Relaxed structures: amorphous Co58B21Fe15Ta6

A learned potential made each cell by melting and quenching, and DFT then relaxed it at 0 K.

A cell of the glass, with its volume free (B21Co57Fe15Ta6), relaxed in r2SCAN:
99
Lattice="10.0545 0 0 0 10.0545 0 0 0 10.0545" pbc="T T T"
B 5.374 7.412 0.014
Co 1.123 7.904 0.048
Co 9.754 5.712 0.103
B 5.359 1.228 0.234
Co 2.568 2.366 0.197
Co 6.964 2.599 0.263
Ta 6.955 9.399 0.588
Co 4.934 5.42 0.682
B 3.394 4.081 0.822
Fe 2.364 5.951 0.971
Co 9.045 3.288 1.28
Co 3.852 7.938 1.311
Co 4.068 0.283 1.358
Co 1.216 3.963 1.354
Fe 7.493 4.993 1.366
Co 9.606 9.389 1.377
Co 0.666 1.516 1.728
Co 4.775 2.862 1.749
Co 1.91 9.541 1.671
Co 8.747 7.142 1.812
Fe 6.195 7.121 1.96
B 9.667 5.068 2.134
Co 6.163 1.112 2.216
B 6.927 3.11 2.178
Fe 8.472 1.387 2.458
Co 1.162 7.557 2.577
B 1.293 5.435 2.811
Fe 3.069 4.129 2.881
Co 5.493 9.128 3.044
Co 5.596 4.911 3.114
Co 3.248 6.449 3.149
Fe 7.918 9.159 3.069
Ta 2.684 1.455 3.188
Co 3.204 8.852 3.526
Fe 8.051 4.34 3.589
Co 0.517 9.901 3.732
Ta 0.352 3.287 3.771
B 9.507 7.953 3.758
Co 9.774 5.976 3.949
Co 7.434 6.767 3.909
B 6.9 0.701 4.023
Co 6.55 2.675 4.079
Co 5.132 7.152 4.2
Fe 4.824 0.849 4.615
Co 4.407 3.261 4.621
Co 1.905 5.116 4.744
B 2.42 3.053 4.78
Fe 8.78 1.188 4.982
B 9.009 9.153 4.974
B 4.688 8.875 5.129
Co 6.811 9.12 5.191
Ta 1.373 7.548 5.266
B 8.232 5.542 5.422
Co 1.11 1.514 5.506
Fe 4.037 5.615 5.497
Co 6.25 4.789 5.576
Co 2.788 9.6 5.624
Co 8.887 7.39 5.828
Co 8.157 3.488 5.854
Co 6.613 1.48 6.113
Co 6.364 7.047 6.182
Co 3.315 1.778 6.335
Co 10.013 5.102 6.309
B 9.975 2.922 6.407
Co 0.295 9.555 6.504
Fe 1.853 3.742 6.622
Co 4.095 7.657 6.719
Co 4.997 9.877 6.921
Co 4.316 3.849 6.962
B 1.959 0.443 7.233
Co 2.301 6.056 7.158
Co 8.633 1.661 7.375
B 5.028 1.892 7.408
Ta 8.027 9.331 7.391
Co 7.845 5.771 7.554
Co 6.554 3.369 7.701
Fe 0.116 6.997 7.827
Co 2.138 8.618 7.907
Co 0.886 1.959 8.014
Co 5.359 5.656 8.066
B 2.868 2.867 8.232
Co 6.246 7.96 8.259
B 0.151 9.104 8.508
Co 6.43 0.994 8.562
Fe 3.497 0.9 8.656
Ta 8.819 3.712 8.767
Co 1.135 4.251 8.884
Co 3.295 4.777 8.979
B 1.637 6.228 9.101
Co 3.562 7.124 9.117
Fe 4.809 3.082 9.352
Co 4.79 9.251 9.353
B 6.514 4.483 9.47
Fe 8.78 7.993 9.528
Co 1.253 0.277 9.635
Co 8.957 1.053 9.728
Co 7.121 6.445 9.764
B 2.881 9.093 9.898
B 0.49 2.476 10.016

A cell of the glass, with its volume free (B21Co59Fe15Ta6), relaxed in r2SCAN:
101
Lattice="10.123 0 0 0 10.123 0 0 0 10.123" pbc="T T T"
Co 6.67 7.43 0.407
Co 1.184 8.253 0.437
Co 4.129 8.289 0.65
B 6.257 5.451 0.716
Fe 2.999 1.918 0.778
Co 2.518 6.088 0.752
Co 0.537 1.676 0.871
Fe 4.28 4.145 0.96
Co 8.233 0.981 1.124
Co 5.812 1.958 1.223
B 7.965 9.017 1.16
B 1.969 10.07 1.271
Co 8.898 7.312 1.603
Co 8.55 3.281 1.705
Co 6.186 9.799 1.717
Co 3.881 0.091 1.843
Fe 0 9.592 1.795
Ta 0.378 5.49 2.005
B 7.356 5.97 1.967
Fe 4.857 6.362 2.134
Co 2.2 3.662 2.228
Co 6.347 4.082 2.366
B 2.872 5.52 2.561
Ta 2.383 7.888 2.624
B 4.74 8.522 2.728
Co 1.829 1.185 2.919
Co 6.674 7.734 2.87
Co 9.492 1.319 3.248
Ta 4.353 2.147 3.208
Co 8.352 9.335 3.183
Fe 7.204 1.68 3.28
B 8.36 6.609 3.353
Co 0.011 3.503 3.567
Co 0.069 7.449 3.655
B 7.906 3.956 3.792
Fe 4.216 4.74 3.914
Co 6.709 5.711 4.119
Co 3.482 9.627 4.152
Fe 0.825 9.608 4.279
Fe 1.777 5.436 4.351
Fe 2.32 3.037 4.499
Co 4.674 7.339 4.52
Ta 6.043 9.577 4.471
Co 6.078 3.067 4.836
B 2.463 0.999 4.887
Co 8.021 7.766 5.113
Ta 9.354 5.486 5.2
Co 2.308 7.73 5.212
Co 8.497 0.14 5.325
Fe 8.521 2.671 5.298
B 3.418 6.052 5.364
Co 0.475 1.536 5.469
B 7.354 4.372 5.485
Fe 4.604 1.179 5.605
B 4.279 3.255 5.573
B 6.849 1.397 5.739
Co 0.76 3.8 6.034
Co 0.035 8.183 5.959
Co 5.431 5.077 6.126
Co 3.04 4.47 6.435
B 7.343 5.854 6.354
Fe 6.203 7.596 6.489
Co 4.112 9.028 6.467
Co 1.839 9.94 6.496
Co 2.749 2.045 6.632
Co 1.286 6.244 6.968
B 10.072 0.109 7.124
B 9.384 3.056 7.096
Co 3.947 6.706 7.133
B 2.327 8.141 7.174
Fe 6.237 10.093 7.273
Co 8.373 1.398 7.385
Co 5.642 2.376 7.443
Co 8.391 9.034 7.38
Co 7.667 4.028 7.524
B 4.122 0.762 7.597
Co 8.821 6.649 7.578
B 1.758 3.62 7.753
Co 0.736 1.894 8.078
Co 10.09 4.55 8.207
Co 0.584 8.424 8.165
Co 4.834 4.411 8.325
Co 6.568 6.021 8.404
B 7.086 7.95 8.465
Co 5.093 8.355 8.619
Fe 2.664 5.184 8.732
Co 3.227 2.657 8.781
Co 2.745 7.519 8.984
Ta 2.358 10.091 9.058
Co 7.032 1.667 9.217
Co 9.477 0.244 9.309
Co 4.82 0.6 9.478
Co 8.977 2.874 9.482
Co 0.466 6.337 9.502
B 5.038 2.613 9.596
Co 8.896 8.028 9.583
Co 7.103 9.62 9.551
Co 4.658 6.223 9.729
Co 6.615 3.815 9.839
Fe 1.3 3.718 10.035
Co 8.428 5.416 10.03

A cell of the glass, with its volume free (B21Co57Fe15Ta6), relaxed in r2SCAN:
99
Lattice="10.0449 0 0 0 10.0449 0 0 0 10.0449" pbc="T T T"
Co 4.513 0.451 0.24
Co 9.802 1.686 0.231
Co 4.154 2.647 0.752
Co 6.824 3.09 0.813
Co 8.175 7.391 0.891
Co 9.25 9.652 0.96
Ta 1.984 9.924 1.042
B 3.209 5.568 1.119
Co 2.505 7.48 1.066
Co 9.213 3.793 1.322
Fe 5.221 4.694 1.348
B 9.356 5.897 1.298
Co 1.555 2.609 1.682
Fe 1.253 5.276 1.708
Fe 7.042 9.275 1.753
Co 6.01 6.926 1.875
Fe 4.53 8.83 1.926
B 0.112 1.144 2.12
Co 5.758 1.244 2.136
Co 0.289 7.76 2.116
Co 8.157 1.468 2.218
Co 7.583 5.27 2.362
Co 3.502 1.336 2.607
Co 3.259 4.011 2.57
Fe 3.736 6.467 2.87
Fe 6.884 3.14 3.173
Co 9.654 5.633 3.429
Co 7.981 7.711 3.365
Co 2.712 8.7 3.432
Co 1.464 0.644 3.481
Co 9.301 9.843 3.462
Ta 9.806 2.956 3.739
B 1.568 4.59 3.697
Co 5.429 4.901 3.674
Co 6.97 0.038 3.942
B 9.85 7.779 3.961
B 6.936 6.226 4.063
Co 1.641 6.718 4.068
Co 5.458 7.617 4.126
Co 4.709 9.918 4.094
Co 4.734 2.466 4.209
Co 2.299 2.68 4.492
Co 3.263 4.88 4.866
Co 7.812 4.656 4.965
Fe 7.75 1.9 5.094
B 3.781 6.792 5.051
Co 0.781 8.994 5.135
B 6.118 3.459 5.26
Co 2.849 0.132 5.463
Co 0.384 1.172 5.53
B 6.211 8.943 5.482
Fe 0.625 4.929 5.621
Co 9.452 6.937 5.655
Fe 5.574 5.566 5.84
Fe 8.437 9.329 5.795
Co 7.204 7.178 5.873
B 1.07 2.922 6.104
Ta 5.412 1.029 6.243
Fe 2.155 7.629 6.194
Co 4.496 8.175 6.361
Co 9.145 3.148 6.468
Co 4.362 3.53 6.519
B 8.882 1.104 6.693
Fe 2.714 1.868 6.928
Co 6.772 3.838 7.121
B 0.041 8.289 7.093
Co 8.704 5.257 7.309
Ta 3.468 5.731 7.519
Co 6.636 8.952 7.495
Co 1.451 9.773 7.482
Co 0.805 6.366 7.596
Co 7.314 1.471 7.705
Fe 1.431 3.974 7.812
Co 6.081 6.466 7.906
Fe 0.32 1.845 7.964
Co 8.4 7.401 8.103
Fe 3.8 9.83 8.067
Co 9.039 9.805 8.232
B 3.429 3.372 8.345
B 4.716 7.832 8.338
Co 4.944 2.043 8.514
B 5.838 0.279 8.609
Co 2.67 7.798 8.609
B 6.706 3 8.912
Co 8.687 3.338 8.897
Co 5.128 4.336 8.971
B 0.634 0.193 9.288
Co 2.3 1.781 9.321
Co 0.094 5.243 9.539
B 2.016 6.126 9.576
Ta 0.343 7.908 9.577
B 7.962 8.83 9.566
Ta 7.393 5.389 9.691
Co 5.985 8.481 9.785
B 0.731 3.349 9.889
Co 2.582 4.237 9.914
Co 4.474 6.516 9.943
Co 7.21 0.88 9.991
B 3.849 8.562 9.983

A cell of the glass, with its volume free (B21Co59Fe15Ta6), relaxed in r2SCAN:
101
Lattice="10.1292 0 0 0 10.1292 0 0 0 10.1292" pbc="T T T"
B 3.367 3.339 0.038
B 8.034 4.699 0.145
Co 9.788 5.923 0.295
Co 7.556 9.527 0.251
B 9.39 0.325 0.576
Co 4.727 4.949 0.592
Co 1.472 3.39 0.8
Co 1.482 7.368 0.82
Co 2.949 1.008 0.994
Ta 7.774 2.1 1.063
Fe 4.98 2.536 1.112
Ta 6 7.352 1.276
Co 5.523 0.147 1.408
Co 0.858 9.476 1.441
B 8.029 5.964 1.482
Co 9.034 7.989 1.566
B 3.126 4.348 1.692
Co 6.713 4.401 1.656
Co 9.24 4.008 1.757
Co 3.427 8.876 1.872
Fe 0.314 1.751 1.968
Fe 1.175 5.467 2.192
Co 3.47 6.386 2.164
B 7.082 9.171 2.163
Co 8.747 0.091 2.445
Co 2.867 2.696 2.775
B 0.95 3.516 2.781
Co 4.69 4.507 3.044
Fe 1.909 0.362 3.144
Fe 9.258 6.336 3.102
Co 4.36 0.879 3.177
Co 6.18 2.674 3.183
Fe 1.44 7.733 3.312
Co 6.718 6.004 3.373
Co 6.668 0.428 3.639
Fe 5.405 8.465 3.552
B 10.027 9.183 3.616
Co 8.566 2.296 3.66
B 7.842 4.267 3.709
B 3.436 7.59 3.675
Co 7.829 8.207 3.787
B 10.034 0.844 3.9
Co 9.9 4.296 4.112
Co 2.401 4.865 4.13
Fe 1.283 2.381 4.548
Co 4.56 6.261 4.614
Co 3.348 9.254 4.608
B 3.02 1.21 4.7
Co 4.299 2.898 4.72
B 0.596 6.047 4.757
B 6.345 7.237 4.97
Co 8.516 10.105 4.984
Co 6.058 4.378 5.17
Co 9.912 7.932 5.252
Co 6.767 1.996 5.372
Ta 8.256 5.992 5.522
Co 4.825 0.703 5.609
Fe 2.465 7.109 5.632
Ta 1.219 9.945 5.594
Co 8.275 3.686 5.849
Co 9.508 1.823 5.915
Fe 5.103 8.561 6.196
Ta 0.939 4.239 6.338
Co 3.628 4.666 6.255
Co 7.503 8.367 6.27
B 0.404 6.486 6.444
Co 2.915 2.181 6.497
Co 5.923 6.27 6.785
Co 6.915 0.352 7.078
Co 5.305 2.58 7.18
Co 9.405 9.681 7.151
B 6.557 4.332 7.268
Co 3.146 9.675 7.267
Co 0.945 1.666 7.49
Co 1.244 8.038 7.497
B 4.937 0.38 7.64
Co 7.709 2.584 7.714
Co 3.814 7.125 7.701
Fe 9.05 7.316 7.682
B 2.57 5.525 7.838
B 1.121 9.926 8.105
Co 8.213 5.139 8.156
Co 0.66 5.716 8.28
Co 4.318 4.375 8.445
Co 6.075 8.319 8.448
B 7.951 9.076 8.422
Fe 2.117 3.492 8.513
Co 3.486 1.522 8.847
Co 8.772 0.949 8.886
B 2.115 7.049 8.939
Co 5.982 5.996 9.057
Fe 6.185 1.157 9.194
Ta 9.716 3.388 9.204
Co 6.488 3.654 9.384
Co 9.881 8.833 9.452
Co 2.279 9.098 9.561
Co 4.536 9.569 9.616
Fe 7.912 7.162 9.7
Co 0.968 1.097 9.788
Co 3.913 7.238 10.039
Fe 2.425 5.341 10.069
